Relaxed structures: Pm-3m MgPd(100) on P63mc CdS(11-20)

5 cells of MgPd(100) on 1 of CdS(11-20), with [02-1] along [0001]; the film is strained by +2.3% and −3.8% in the plane and +1.6% along its normal. The learned potential PET-MAD placed the film on the substrate, for up to three pairs of terminations. DFT then relaxed up to 6 Å on each side of the interface, with the rest of the substrate held and the rest of the film rigid, and the same atoms of each slab alone.

The interface (18 Cd, 20 Mg, 20 Pd and 18 S atoms), relaxed in r2SCAN+rVV10:
76
Lattice="6.7608 0 0 0 7.1867 0 0 0 43.2" pbc="T T F"
S 0.743 2.268 6.811
S 4.123 4.918 6.815
Cd 3.047 2.802 7.429
Cd 6.428 4.382 7.429
Cd 6.753 1.165 8.932
Cd 3.371 6.02 8.936
S 4.187 1.238 9.033
S 0.806 5.948 9.032
S 0.809 2.373 11.054
Cd 3.357 2.417 11.125
S 4.19 4.813 11.055
Cd 6.738 4.767 11.126
Cd 0.003 1.198 13.151
S 4.223 1.198 13.151
S 0.842 5.989 13.151
Cd 3.383 5.989 13.151
S 0.842 2.396 15.226
Cd 3.383 2.396 15.226
Cd 0.003 4.791 15.226
S 4.223 4.791 15.226
Cd 0.003 1.198 17.3
S 4.223 1.198 17.3
S 0.842 5.989 17.3
Cd 3.383 5.989 17.3
Cd 3.374 2.471 19.314
Cd 6.735 4.747 19.345
S 0.84 2.373 19.373
S 4.205 4.857 19.399
Cd 6.744 1.131 21.417
S 4.228 1.334 21.409
S 0.833 5.913 21.419
Cd 3.351 6.162 21.428
Cd 3.339 2.699 23.33
S 4.268 5.061 23.508
S 0.921 1.959 23.593
Cd 0.434 5.177 23.798
Pd 1.266 0.253 25.378
Pd 2.659 4.617 25.405
Pd 6.71 3.023 25.508
Pd 5.24 5.966 25.542
Pd 4.044 1.526 25.649
Mg 6.084 0.877 27.035
Mg 1.97 2.393 26.975
Mg 4.646 3.785 26.984
Mg 0.591 5.244 26.961
Mg 3.223 6.649 27.037
Pd 1.284 0.213 28.635
Pd 3.977 1.623 28.599
Pd 6.673 3.077 28.576
Pd 2.618 4.506 28.595
Pd 5.318 5.953 28.593
Mg 6.001 0.923 30.2
Mg 1.941 2.365 30.189
Mg 4.65 3.793 30.186
Mg 0.586 5.227 30.191
Mg 3.301 6.661 30.205
Pd 1.267 0.2 31.788
Pd 3.971 1.637 31.788
Pd 6.676 3.075 31.788
Pd 2.619 4.512 31.788
Pd 5.323 5.949 31.788
Mg 5.999 0.921 33.363
Mg 1.943 2.358 33.363
Mg 4.647 3.796 33.363
Mg 0.591 5.233 33.363
Mg 3.295 6.67 33.363
Pd 1.266 0.202 34.994
Pd 3.971 1.64 34.994
Pd 6.675 3.077 34.994
Pd 2.618 4.514 34.994
Pd 5.323 5.952 34.994
Mg 5.996 0.923 36.484
Mg 1.939 2.36 36.484
Mg 4.644 3.798 36.484
Mg 0.587 5.235 36.484
Mg 3.291 6.672 36.484

The strained slab of Pm-3m MgPd(100) alone (20 Mg and 20 Pd atoms), relaxed in r2SCAN+rVV10:
40
Lattice="6.7608 0 0 0 7.1867 0 0 0 24" pbc="T T F"
Pd 1.235 0.198 6.519
Pd 3.938 1.636 6.518
Pd 6.643 3.077 6.518
Pd 2.585 4.516 6.519
Pd 5.29 5.95 6.519
Mg 5.967 0.92 7.942
Mg 1.91 2.356 7.941
Mg 4.614 3.793 7.942
Mg 0.557 5.231 7.945
Mg 3.263 6.668 7.945
Pd 1.234 0.201 9.576
Pd 3.938 1.638 9.576
Pd 6.643 3.074 9.576
Pd 2.586 4.511 9.576
Pd 5.29 5.949 9.576
Mg 5.966 0.918 11.152
Mg 1.91 2.355 11.152
Mg 4.614 3.793 11.152
Mg 0.558 5.23 11.152
Mg 3.262 6.668 11.152
Pd 1.234 0.199 12.743
Pd 3.938 1.637 12.743
Pd 6.642 3.074 12.743
Pd 2.586 4.511 12.743
Pd 5.29 5.949 12.743
Mg 5.966 0.92 14.317
Mg 1.91 2.357 14.317
Mg 4.614 3.795 14.317
Mg 0.558 5.232 14.317
Mg 3.262 6.669 14.317
Pd 1.233 0.201 15.949
Pd 3.937 1.639 15.949
Pd 6.642 3.076 15.949
Pd 2.585 4.513 15.949
Pd 5.289 5.951 15.949
Mg 5.962 0.922 17.439
Mg 1.906 2.359 17.439
Mg 4.61 3.797 17.439
Mg 0.554 5.234 17.439
Mg 3.258 6.672 17.439

The interface (18 Cd, 20 Mg, 20 Pd and 18 S atoms), relaxed in r2SCAN+rVV10:
76
Lattice="6.7608 0 0 0 7.1867 0 0 0 43.2" pbc="T T F"
S 0.743 2.268 6.667
S 4.123 4.918 6.671
Cd 3.047 2.802 7.285
Cd 6.428 4.382 7.285
Cd 6.753 1.165 8.788
Cd 3.371 6.02 8.792
S 4.187 1.238 8.889
S 0.806 5.948 8.888
S 0.809 2.373 10.91
S 4.19 4.813 10.911
Cd 3.357 2.417 10.981
Cd 6.738 4.767 10.981
Cd 0.003 1.198 13.007
S 4.223 1.198 13.007
S 0.842 5.989 13.007
Cd 3.383 5.989 13.007
S 0.842 2.396 15.082
Cd 3.383 2.396 15.082
Cd 0.003 4.791 15.082
S 4.223 4.791 15.082
Cd 0.003 1.198 17.156
S 4.223 1.198 17.156
S 0.842 5.989 17.156
Cd 3.383 5.989 17.156
S 0.84 2.39 19.233
Cd 3.36 2.463 19.154
S 4.225 4.822 19.233
Cd 6.759 4.777 19.221
S 4.286 1.19 21.121
Cd 0.058 1.178 21.319
S 0.85 5.937 21.313
Cd 3.392 6.021 21.312
Cd 3.731 2.209 23.326
S 4.204 4.888 23.428
S 0.921 2.174 23.492
Cd 0.325 5.033 23.621
Mg 1.203 0.31 25.399
Mg 2.645 4.362 25.444
Mg 5.082 6.009 25.527
Mg 6.48 2.928 25.58
Mg 3.891 1.552 25.935
Pd 0.508 5.224 26.7
Pd 4.514 3.792 27.246
Pd 3.154 6.572 27.203
Pd 5.983 0.852 27.251
Pd 1.792 2.304 27.275
Mg 5.271 5.892 28.747
Mg 1.183 0.107 28.808
Mg 6.544 3.072 28.794
Mg 2.433 4.472 28.755
Mg 3.867 1.577 28.868
Pd 5.909 0.857 30.416
Pd 1.811 2.315 30.423
Pd 4.523 3.771 30.41
Pd 0.477 5.18 30.441
Pd 3.201 6.582 30.411
Mg 1.156 0.147 32.037
Mg 3.861 1.584 32.037
Mg 6.565 3.022 32.037
Mg 2.508 4.459 32.037
Mg 5.213 5.896 32.037
Pd 5.89 0.868 33.591
Pd 1.834 2.305 33.591
Pd 4.538 3.743 33.591
Pd 0.482 5.18 33.591
Pd 3.186 6.618 33.591
Mg 1.156 0.148 35.217
Mg 3.86 1.585 35.217
Mg 6.564 3.022 35.217
Mg 2.508 4.46 35.217
Mg 5.212 5.897 35.217
Pd 5.888 0.867 36.642
Pd 1.832 2.305 36.642
Pd 4.536 3.742 36.642
Pd 0.479 5.179 36.642
Pd 3.184 6.617 36.642

The strained slab of Pm-3m MgPd(100) alone (20 Mg and 20 Pd atoms), relaxed in r2SCAN+rVV10:
40
Lattice="6.7608 0 0 0 7.1867 0 0 0 24" pbc="T T F"
Mg 1.161 0.138 6.559
Mg 3.865 1.575 6.558
Mg 6.57 3.013 6.559
Mg 2.513 4.45 6.559
Mg 5.217 5.887 6.559
Pd 5.893 0.856 8.039
Pd 1.837 2.294 8.038
Pd 4.541 3.731 8.039
Pd 0.485 5.169 8.04
Pd 3.189 6.606 8.039
Mg 1.161 0.137 9.662
Mg 3.865 1.574 9.663
Mg 6.57 3.012 9.662
Mg 2.513 4.449 9.663
Mg 5.217 5.886 9.662
Pd 5.893 0.855 11.24
Pd 1.837 2.292 11.24
Pd 4.541 3.73 11.24
Pd 0.485 5.167 11.24
Pd 3.189 6.605 11.24
Mg 1.16 0.136 12.836
Mg 3.865 1.573 12.836
Mg 6.569 3.01 12.836
Mg 2.512 4.448 12.836
Mg 5.217 5.885 12.836
Pd 5.894 0.857 14.39
Pd 1.838 2.294 14.39
Pd 4.542 3.731 14.39
Pd 0.486 5.169 14.39
Pd 3.19 6.606 14.39
Mg 1.16 0.136 16.016
Mg 3.864 1.574 16.016
Mg 6.568 3.011 16.016
Mg 2.512 4.448 16.016
Mg 5.216 5.886 16.016
Pd 5.892 0.856 17.441
Pd 1.836 2.293 17.441
Pd 4.54 3.731 17.441
Pd 0.483 5.168 17.441
Pd 3.188 6.605 17.441
